Relaxed structures: amorphous Y0.6Al0.4O1.09N0.27 on 4H-SiC

The learned potential PET-MAD made the insulator by melting and quenching. DFT then relaxed each cell, the stacks only partly.

A periodic stack with two interfaces, and hydrogen caps where the channel is cut (Al18C120H24N15O57Si120Y27), relaxed in r2SCAN:
381
Lattice="9.2284 5.328 0 -9.2284 5.328 0 0 0 46.59" pbc="T T T"
Si -0.008 0.006 0.029
Si -3.052 5.327 -0.001
Si 6.105 5.318 0.081
Si -1.521 7.984 0.168
C -4.614 4.437 0.545
C -6.142 7.097 0.536
C -3.091 1.785 0.573
C -0.002 1.774 0.634
C -1.532 4.431 0.622
C 1.532 4.42 0.576
C -3.081 7.099 0.639
C 3.078 7.1 0.554
C 4.598 4.43 0.672
C 7.677 4.448 0.666
C 0.027 7.105 0.66
C 1.515 9.766 0.658
Si -3.083 1.782 2.494
Si 0.002 1.777 2.514
Si -4.613 4.436 2.484
Si -1.535 4.435 2.509
Si 1.535 4.433 2.492
Si 4.608 4.436 2.534
Si 7.691 4.444 2.547
Si -6.151 7.103 2.479
Si -3.083 7.099 2.529
Si 0.013 7.102 2.534
Si 3.079 7.104 2.48
Si 1.533 9.768 2.527
C -1.538 0.888 3.142
C 1.538 0.888 3.142
C -6.152 3.552 3.142
C -3.076 3.552 3.142
C 0 3.552 3.142
C 3.076 3.552 3.142
C 6.152 3.552 3.142
C -4.614 6.216 3.142
C -1.538 6.216 3.142
C 1.538 6.216 3.142
C 4.614 6.216 3.142
C 0 8.88 3.142
Si -1.538 0.888 5.036
Si 1.538 0.888 5.036
Si -6.152 3.552 5.036
Si -3.076 3.552 5.036
Si 0 3.552 5.036
Si 3.076 3.552 5.036
Si 6.152 3.552 5.036
Si -4.614 6.216 5.036
Si -1.538 6.216 5.036
Si 1.538 6.216 5.036
Si 4.614 6.216 5.036
Si 0 8.88 5.036
C -3.076 1.776 5.666
C 0 1.776 5.666
C 3.076 1.776 5.666
C -7.69 4.44 5.666
C -4.614 4.44 5.666
C -1.538 4.44 5.666
C 1.538 4.44 5.666
C 4.614 4.44 5.666
C 7.69 4.44 5.666
C -3.076 7.104 5.666
C 0 7.104 5.666
C 3.076 7.104 5.666
Si -3.076 1.776 7.554
Si 0 1.776 7.554
Si 3.076 1.776 7.554
Si -7.69 4.44 7.554
Si -4.614 4.44 7.554
Si -1.538 4.44 7.554
Si 1.538 4.44 7.554
Si 4.614 4.44 7.554
Si 7.69 4.44 7.554
Si -3.076 7.104 7.554
Si 0 7.104 7.554
Si 3.076 7.104 7.554
C 0 0 8.178
C -4.614 2.664 8.178
C -1.538 2.664 8.178
C 1.538 2.664 8.178
C 4.614 2.664 8.178
C -6.152 5.328 8.178
C -3.076 5.328 8.178
C 0 5.328 8.178
C 3.076 5.328 8.178
C 6.152 5.328 8.178
C -1.538 7.992 8.178
C 1.538 7.992 8.178
Si 0 0 10.071
Si -4.614 2.664 10.071
Si -1.538 2.664 10.071
Si 1.538 2.664 10.071
Si 4.614 2.664 10.071
Si -6.152 5.328 10.071
Si -3.076 5.328 10.071
Si 0 5.328 10.071
Si 3.076 5.328 10.071
Si 6.152 5.328 10.071
Si -1.538 7.992 10.071
Si 1.538 7.992 10.071
C -3.076 1.776 10.702
C 0 1.776 10.702
C 3.076 1.776 10.702
C -7.69 4.44 10.702
C -4.614 4.44 10.702
C -1.538 4.44 10.702
C 1.538 4.44 10.702
C 4.614 4.44 10.702
C 7.69 4.44 10.702
C -3.076 7.104 10.702
C 0 7.104 10.702
C 3.076 7.104 10.702
H -3.076 1.776 11.772
H 0 1.776 11.772
H 3.076 1.776 11.772
H -7.69 4.44 11.772
H -4.614 4.44 11.772
H -1.538 4.44 11.772
H 1.538 4.44 11.772
H 4.614 4.44 11.772
H 7.69 4.44 11.772
H -3.076 7.104 11.772
H 0 7.104 11.772
H 3.076 7.104 11.772
H -3.076 1.776 15.632
H 0 1.776 15.632
H 3.076 1.776 15.632
H -7.69 4.44 15.632
H -4.614 4.44 15.632
H -1.538 4.44 15.632
H 1.538 4.44 15.632
H 4.614 4.44 15.632
H 7.69 4.44 15.632
H -3.076 7.104 15.632
H 0 7.104 15.632
H 3.076 7.104 15.632
C -3.076 1.776 16.702
C 0 1.776 16.702
C 3.076 1.776 16.702
C -7.69 4.44 16.702
C -4.614 4.44 16.702
C -1.538 4.44 16.702
C 1.538 4.44 16.702
C 4.614 4.44 16.702
C 7.69 4.44 16.702
C -3.076 7.104 16.702
C 0 7.104 16.702
C 3.076 7.104 16.702
Si 0 0 17.333
Si -4.614 2.664 17.333
Si -1.538 2.664 17.333
Si 1.538 2.664 17.333
Si 4.614 2.664 17.333
Si -6.152 5.328 17.333
Si -3.076 5.328 17.333
Si 0 5.328 17.333
Si 3.076 5.328 17.333
Si 6.152 5.328 17.333
Si -1.538 7.992 17.333
Si 1.538 7.992 17.333
C 0 0 19.227
C -4.614 2.664 19.227
C -1.538 2.664 19.227
C 1.538 2.664 19.227
C 4.614 2.664 19.227
C -6.152 5.328 19.227
C -3.076 5.328 19.227
C 0 5.328 19.227
C 3.076 5.328 19.227
C 6.152 5.328 19.227
C -1.538 7.992 19.227
C 1.538 7.992 19.227
Si -3.076 1.776 19.85
Si 0 1.776 19.85
Si 3.076 1.776 19.85
Si -7.69 4.44 19.85
Si -4.614 4.44 19.85
Si -1.538 4.44 19.85
Si 1.538 4.44 19.85
Si 4.614 4.44 19.85
Si 7.69 4.44 19.85
Si -3.076 7.104 19.85
Si 0 7.104 19.85
Si 3.076 7.104 19.85
C -3.076 1.776 21.738
C 0 1.776 21.738
C 3.076 1.776 21.738
C -7.69 4.44 21.738
C -4.614 4.44 21.738
C -1.538 4.44 21.738
C 1.538 4.44 21.738
C 4.614 4.44 21.738
C 7.69 4.44 21.738
C -3.076 7.104 21.738
C 0 7.104 21.738
C 3.076 7.104 21.738
Si -1.538 0.888 22.369
Si 1.538 0.888 22.369
Si -6.152 3.552 22.369
Si -3.076 3.552 22.369
Si 0 3.552 22.369
Si 3.076 3.552 22.369
Si 6.152 3.552 22.369
Si -4.614 6.216 22.369
Si -1.538 6.216 22.369
Si 1.538 6.216 22.369
Si 4.614 6.216 22.369
Si 0 8.88 22.369
C -1.538 0.888 24.262
C 1.538 0.888 24.262
C -6.152 3.552 24.262
C -3.076 3.552 24.262
C 0 3.552 24.262
C 3.076 3.552 24.262
C 6.152 3.552 24.262
C -4.614 6.216 24.262
C -1.538 6.216 24.262
C 1.538 6.216 24.262
C 4.614 6.216 24.262
C 0 8.88 24.262
Si -3.079 1.783 24.931
Si 0.004 1.777 24.878
Si -7.683 4.439 24.907
Si -4.617 4.427 24.906
Si -1.534 4.433 24.885
Si 1.538 4.446 24.875
Si 4.617 4.445 24.889
Si 7.688 4.439 24.919
Si -6.148 7.097 24.852
Si -3.077 7.095 24.89
Si -0.01 7.113 24.928
Si 3.078 7.108 24.933
C 1.539 4.454 26.741
C -6.139 7.097 26.701
C 0.033 1.78 26.756
C -7.664 4.449 26.804
C -4.616 4.412 26.791
C -1.517 4.419 26.757
C 7.679 4.448 26.826
C 4.62 4.455 26.778
C -3.101 7.065 26.78
C -0.036 7.128 26.843
C -3.071 1.8 26.864
C 3.072 7.109 26.868
Si 1.588 2.676 27.298
Si 4.593 2.659 27.309
Si 0.021 0.015 27.388
Si -1.476 2.656 27.417
Si -3.061 5.263 27.356
Si -0.002 5.327 27.403
Si 3.056 5.318 27.402
Si -6.108 5.359 27.412
Si 6.147 5.357 27.448
Si -1.634 7.984 27.518
Si 1.514 8.005 27.459
Si -4.621 2.677 27.594
O 1.817 2.703 28.919
O 0.079 0.082 29.017
O 4.49 2.713 28.976
O -3.027 5.082 28.997
O -0.006 5.274 29.004
O -1.292 2.614 29.07
O 3.045 5.18 29.064
O 6.021 5.368 29.126
O -5.934 5.479 29.056
O 1.47 8.123 29.119
N -1.947 8.059 29.216
N -4.65 2.69 29.357
Al 3.034 3.593 29.974
Al 6.065 3.844 30.024
Y -4.018 6.359 30.324
Y -0.232 8.956 30.323
Y 0.498 1.859 30.433
Y -2.688 3.385 30.47
Y -6.289 3.839 30.47
Y 4.274 6.177 30.667
O 4.565 3.935 30.993
Y 0.126 5.397 31.043
N 1.829 3.651 31.397
O -2.134 9.287 31.608
O -8.807 5.356 31.666
O -5.221 5.246 31.779
N -2.153 5.448 31.803
O -0.996 2.628 31.931
O 0.145 7.422 31.911
O 3.117 7.566 32.057
O 5.828 6.936 32.153
Y 7.759 5.794 32.635
Y -1.93 7.461 32.95
Al 2.009 4.05 33.168
O 0.48 5.013 33.426
Y -1.471 4.044 33.518
O 3.116 5.427 33.724
Y 1.433 7.146 33.705
Y 4.529 7.365 33.778
Y -5.465 5.483 33.883
O -3.804 7.039 34.071
O 2.175 9.276 34.396
O 2.184 2.952 34.59
O -3.971 3.99 34.597
O -0.547 7.562 34.72
N 7.868 5.301 34.81
N -1.47 3.262 35.62
O 5.149 6.185 35.627
Al -3.786 7.149 35.81
Y 0.509 9.513 35.806
Al -1.041 1.533 35.869
Y 3.258 4.913 35.851
Al 6.468 4.911 35.953
Al 2.016 2.075 36.131
Al -3.012 4.083 36.173
O -5.536 6.669 36.248
N 1.871 6.656 36.183
O -2.685 5.838 36.4
Y -0.385 6.416 36.585
N 0.58 1.081 36.734
N 5.615 3.447 36.677
O 2.25 3.438 37.303
N 7.101 6.079 37.405
Al 5.402 6.836 37.356
O -0.429 8.351 37.472
O -3.828 3.26 37.568
Al 2.471 6.901 37.943
O 4.013 5.963 38.048
Al -0.572 1.336 38.33
Y 4.169 2.556 38.344
Al 1.293 3.916 38.735
O 1.173 5.696 38.78
Y -1.867 9.309 38.785
O -0.076 2.894 39.037
N 2.647 8.24 39.209
O -4.339 6.166 39.393
Y -4.683 3.962 39.731
O 5.371 3.727 39.825
N 8.446 5.72 39.942
O 2.404 3.186 39.952
Y 1.08 7.4 40.419
O -1.179 7.925 40.413
Y 0.757 1.628 40.937
Y 3.649 4.752 40.919
O -3.543 2.731 41.245
Y -3.466 7.096 41.196
Y 6.829 6.195 41.553
O 2.133 6.077 41.742
Al -1.011 8.321 42.126
N -4.492 5.402 42.256
O 4.23 3.132 42.367
O -0.765 2.017 42.464
O 0.686 8.69 42.513
O -1.572 6.668 42.632
O 4.728 5.708 42.65
N 6.942 4.121 42.761
O -7.714 5.988 42.806
Y -3.402 3.82 43.193
Y -5.754 6.718 43.539
Al 5.117 4.204 43.602
Y 2.92 6.78 43.62
Al 1.313 9.797 43.886
Al -0.048 1.763 44.086
Al -1.46 6.356 44.305
Al -1.617 9.697 44.407
O -4.631 2.698 44.789
O 1.405 2.49 44.874
O -1.428 2.611 44.926
O 4.725 2.811 44.902
O -6.406 5.131 44.935
O 3.185 5.187 44.946
N 9.113 5.305 44.854
O -2.871 5.43 44.927
O 1.571 8.173 44.915
O 6.124 5.107 45.027
O -0.084 5.524 44.957
O -1.487 8.005 45.077
Si 1.518 2.644 46.515
Si 4.61 7.993 46.451
Si -1.528 2.658 46.558
Si 4.64 2.695 46.552
Si -6.198 5.284 46.563
Si 0.007 5.335 46.578
Si 3.082 5.289 46.565
Si 1.538 8.018 46.566

A periodic stack with two interfaces, and hydrogen caps where the channel is cut (Al18C120H24N15O57Si120Y27), relaxed in r2SCAN:
381
Lattice="9.2284 5.328 0 -9.2284 5.328 0 0 0 46.3596" pbc="T T T"
Si -4.619 2.695 0.042
Si -1.556 8.013 0.017
Si -6.137 5.348 0.064
Si -3.046 5.333 0.077
Si 1.512 8.015 0.065
C -0.01 1.784 0.547
C 1.567 4.45 0.542
C 4.626 4.448 0.541
C -3.086 1.788 0.6
C 3.08 1.792 0.649
C 7.716 4.463 0.607
C -3.088 7.12 0.62
C 3.077 7.111 0.601
C -1.527 4.447 0.663
C -7.685 4.464 0.651
C -4.6 4.453 0.673
C -0.015 7.103 0.651
Si -3.079 1.778 2.503
Si -0.003 1.775 2.482
Si 3.078 1.781 2.522
Si -7.694 4.446 2.527
Si -4.612 4.439 2.541
Si -1.532 4.439 2.525
Si 1.549 4.444 2.47
Si 4.611 4.441 2.473
Si 7.7 4.446 2.502
Si -3.079 7.109 2.514
Si -0.004 7.1 2.517
Si 3.077 7.096 2.503
C -1.538 0.888 3.142
C 1.538 0.888 3.142
C -6.152 3.552 3.142
C -3.076 3.552 3.142
C 0 3.552 3.142
C 3.076 3.552 3.142
C 6.152 3.552 3.142
C -4.614 6.216 3.142
C -1.538 6.216 3.142
C 1.538 6.216 3.142
C 4.614 6.216 3.142
C 0 8.88 3.142
Si -1.538 0.888 5.036
Si 1.538 0.888 5.036
Si -6.152 3.552 5.036
Si -3.076 3.552 5.036
Si 0 3.552 5.036
Si 3.076 3.552 5.036
Si 6.152 3.552 5.036
Si -4.614 6.216 5.036
Si -1.538 6.216 5.036
Si 1.538 6.216 5.036
Si 4.614 6.216 5.036
Si 0 8.88 5.036
C -3.076 1.776 5.666
C 0 1.776 5.666
C 3.076 1.776 5.666
C -7.69 4.44 5.666
C -4.614 4.44 5.666
C -1.538 4.44 5.666
C 1.538 4.44 5.666
C 4.614 4.44 5.666
C 7.69 4.44 5.666
C -3.076 7.104 5.666
C 0 7.104 5.666
C 3.076 7.104 5.666
Si -3.076 1.776 7.554
Si 0 1.776 7.554
Si 3.076 1.776 7.554
Si -7.69 4.44 7.554
Si -4.614 4.44 7.554
Si -1.538 4.44 7.554
Si 1.538 4.44 7.554
Si 4.614 4.44 7.554
Si 7.69 4.44 7.554
Si -3.076 7.104 7.554
Si 0 7.104 7.554
Si 3.076 7.104 7.554
C 0 0 8.178
C -4.614 2.664 8.178
C -1.538 2.664 8.178
C 1.538 2.664 8.178
C 4.614 2.664 8.178
C -6.152 5.328 8.178
C -3.076 5.328 8.178
C 0 5.328 8.178
C 3.076 5.328 8.178
C 6.152 5.328 8.178
C -1.538 7.992 8.178
C 1.538 7.992 8.178
Si 0 0 10.071
Si -4.614 2.664 10.071
Si -1.538 2.664 10.071
Si 1.538 2.664 10.071
Si 4.614 2.664 10.071
Si -6.152 5.328 10.071
Si -3.076 5.328 10.071
Si 0 5.328 10.071
Si 3.076 5.328 10.071
Si 6.152 5.328 10.071
Si -1.538 7.992 10.071
Si 1.538 7.992 10.071
C -3.076 1.776 10.702
C 0 1.776 10.702
C 3.076 1.776 10.702
C -7.69 4.44 10.702
C -4.614 4.44 10.702
C -1.538 4.44 10.702
C 1.538 4.44 10.702
C 4.614 4.44 10.702
C 7.69 4.44 10.702
C -3.076 7.104 10.702
C 0 7.104 10.702
C 3.076 7.104 10.702
H -3.076 1.776 11.772
H 0 1.776 11.772
H 3.076 1.776 11.772
H -7.69 4.44 11.772
H -4.614 4.44 11.772
H -1.538 4.44 11.772
H 1.538 4.44 11.772
H 4.614 4.44 11.772
H 7.69 4.44 11.772
H -3.076 7.104 11.772
H 0 7.104 11.772
H 3.076 7.104 11.772
H -3.076 1.776 15.632
H 0 1.776 15.632
H 3.076 1.776 15.632
H -7.69 4.44 15.632
H -4.614 4.44 15.632
H -1.538 4.44 15.632
H 1.538 4.44 15.632
H 4.614 4.44 15.632
H 7.69 4.44 15.632
H -3.076 7.104 15.632
H 0 7.104 15.632
H 3.076 7.104 15.632
C -3.076 1.776 16.702
C 0 1.776 16.702
C 3.076 1.776 16.702
C -7.69 4.44 16.702
C -4.614 4.44 16.702
C -1.538 4.44 16.702
C 1.538 4.44 16.702
C 4.614 4.44 16.702
C 7.69 4.44 16.702
C -3.076 7.104 16.702
C 0 7.104 16.702
C 3.076 7.104 16.702
Si 0 0 17.333
Si -4.614 2.664 17.333
Si -1.538 2.664 17.333
Si 1.538 2.664 17.333
Si 4.614 2.664 17.333
Si -6.152 5.328 17.333
Si -3.076 5.328 17.333
Si 0 5.328 17.333
Si 3.076 5.328 17.333
Si 6.152 5.328 17.333
Si -1.538 7.992 17.333
Si 1.538 7.992 17.333
C 0 0 19.227
C -4.614 2.664 19.227
C -1.538 2.664 19.227
C 1.538 2.664 19.227
C 4.614 2.664 19.227
C -6.152 5.328 19.227
C -3.076 5.328 19.227
C 0 5.328 19.227
C 3.076 5.328 19.227
C 6.152 5.328 19.227
C -1.538 7.992 19.227
C 1.538 7.992 19.227
Si -3.076 1.776 19.85
Si 0 1.776 19.85
Si 3.076 1.776 19.85
Si -7.69 4.44 19.85
Si -4.614 4.44 19.85
Si -1.538 4.44 19.85
Si 1.538 4.44 19.85
Si 4.614 4.44 19.85
Si 7.69 4.44 19.85
Si -3.076 7.104 19.85
Si 0 7.104 19.85
Si 3.076 7.104 19.85
C -3.076 1.776 21.738
C 0 1.776 21.738
C 3.076 1.776 21.738
C -7.69 4.44 21.738
C -4.614 4.44 21.738
C -1.538 4.44 21.738
C 1.538 4.44 21.738
C 4.614 4.44 21.738
C 7.69 4.44 21.738
C -3.076 7.104 21.738
C 0 7.104 21.738
C 3.076 7.104 21.738
Si -1.538 0.888 22.369
Si 1.538 0.888 22.369
Si -6.152 3.552 22.369
Si -3.076 3.552 22.369
Si 0 3.552 22.369
Si 3.076 3.552 22.369
Si 6.152 3.552 22.369
Si -4.614 6.216 22.369
Si -1.538 6.216 22.369
Si 1.538 6.216 22.369
Si 4.614 6.216 22.369
Si 0 8.88 22.369
C -1.538 0.888 24.262
C 1.538 0.888 24.262
C -6.152 3.552 24.262
C -3.076 3.552 24.262
C 0 3.552 24.262
C 3.076 3.552 24.262
C 6.152 3.552 24.262
C -4.614 6.216 24.262
C -1.538 6.216 24.262
C 1.538 6.216 24.262
C 4.614 6.216 24.262
C 0 8.88 24.262
Si -0.007 7.096 24.846
Si 3.083 7.099 24.844
Si -3.069 1.775 24.926
Si -0.004 1.777 24.927
Si -7.702 4.449 24.852
Si -4.616 4.442 24.897
Si -1.536 4.439 24.918
Si 1.534 4.428 24.893
Si 4.614 4.429 24.915
Si 7.685 4.446 24.921
Si -6.142 7.097 24.913
Si -3.075 7.096 24.91
C 0.002 1.778 26.824
C -4.648 4.42 26.773
C 1.526 4.426 26.768
C 4.609 4.42 26.818
C 7.685 4.438 26.823
C -1.54 4.451 26.823
C -6.126 7.069 26.794
C -3.052 7.071 26.791
C 0.002 7.084 26.754
C 3.081 7.089 26.771
C 6.153 7.094 26.84
C 1.489 9.769 26.761
Si 1.528 7.988 27.043
Si -6.205 5.297 27.441
Si -3.109 5.289 27.437
Si 0.005 5.329 27.431
Si 3.056 5.298 27.363
Si -1.523 7.976 27.429
Si 4.614 7.986 27.411
Si -0.031 0.02 27.478
Si 1.589 2.632 27.461
Si -1.535 2.684 27.501
Si 6.148 5.306 27.488
Si -4.573 7.944 27.461
O 2.913 5.402 29.023
O -1.357 7.901 29.016
O 0.088 0.09 29.127
N 1.74 2.732 29.142
O -1.513 2.775 29.115
N -6.369 5.115 29.129
O -3.325 5.066 29.056
O 6.102 5.238 29.119
O 0.184 5.413 29.083
O -4.38 7.867 29.075
O 4.468 7.995 29.067
Al 1.561 4.436 29.678
Al -4.878 4.331 29.764
Al -7.85 4.771 30.251
Y -0.031 2.131 30.515
Y 4.491 6.058 30.492
Y -2.65 8.704 30.519
Y -5.734 7.2 30.699
O 1.057 4.17 31.336
Y -2.613 4.919 31.273
O 4.552 3.913 31.425
N -4.767 5.1 31.417
Y 0.184 6.743 31.386
N 0.728 8.811 31.377
O -7.675 6.112 31.501
N -2.08 6.912 31.827
O -1.356 1.151 31.909
O 5.224 7.536 31.884
O 2.963 6.233 32.106
Al -2.525 2.049 32.815
Y -0.233 10.246 32.924
O -1.895 3.684 33.037
Y 2.457 4.195 33.153
O -5.603 7.371 33.213
Y -5.996 5.203 33.263
Al 4.151 6.839 33.33
O 7.101 4.122 33.446
O 0.455 6.101 33.532
Y -3.381 7.742 33.732
O 5.769 6.482 34.027
O 3.709 8.389 34.159
O -7.828 4.677 34.4
O 0.944 3.253 34.498
Y -0.719 4.651 34.568
O 3.208 5.758 34.62
Y 1.547 7.597 34.64
O -0.992 0.706 34.99
Al 6.631 5.245 35.018
O -2.481 6.085 35.285
Y 0.895 1.266 35.684
N 5.705 3.728 35.705
Al -5.097 3.351 35.859
O -5.236 5.154 35.877
O 0.183 7.353 36.328
Al -3.55 5.382 36.494
O -3.399 3.557 36.587
Y 4.084 5.122 36.592
O 6.103 6.224 36.651
N 3.145 7.614 36.947
Y -2.117 7.847 36.941
O 2.359 2.569 37.055
O -0.564 3.067 37.065
Al -2.208 2.286 37.162
Al 1.448 7.053 37.529
O 1.664 5.276 37.581
O -8.109 5.356 37.648
Al 1.096 3.611 37.678
Y -6.006 6.071 38.013
N -3.589 6.351 38.027
O -1.491 9.264 38.447
Y 4.427 7.747 38.814
Al 0.2 9.666 38.758
O -2.558 2.225 38.962
O 4.433 5.53 39.045
O 0.996 8.005 38.986
O 1.019 3.338 39.428
O -5.57 4.246 39.792
Y 6.598 5.147 39.93
O -5.961 7.046 39.93
Y -1.108 3.628 39.981
Y 3.294 3.96 40.205
O 9.115 5.283 40.255
Y -3.681 6.532 40.362
O -1.825 5.416 40.713
Y 1.193 1.575 40.903
O 5.427 3.434 40.86
Y 1.201 7.267 41.089
O 2.194 5.418 41.403
Al -5.749 4.462 41.554
N -0.42 2.966 42.005
O 6.332 5.771 42.012
N -4.18 5.065 42.299
O 3.04 2.962 42.43
O -7.099 5.664 42.422
O -0.34 6.873 42.447
N 2.642 8.403 42.433
Y -1.765 4.924 42.947
Y 1.445 4.345 43.241
Y 5.029 4.359 43.209
Y -1.375 1.21 43.348
Al -7.502 4.44 43.795
Al -6.184 7.054 43.765
Al 3.021 7.33 43.921
Al -4.558 4.597 44.018
Al -0.097 7.167 44.149
N 3.209 5.53 44.406
O -9.029 5.284 44.589
N -0.086 5.386 44.613
O 1.692 2.57 44.678
O 4.48 2.593 44.651
O -1.683 2.805 44.699
O -4.769 2.874 44.702
O 6.314 5.348 44.693
N -6.097 5.372 44.693
O -1.515 7.991 44.748
N 1.455 8.075 44.696
O -3.12 5.227 44.801
Si 3.111 5.363 46.176
Si -1.568 2.714 46.324
Si 1.555 2.659 46.336
Si -9.194 5.322 46.288
Si -0.013 5.316 46.31
Si 6.187 5.339 46.326
Si -4.624 7.982 46.319
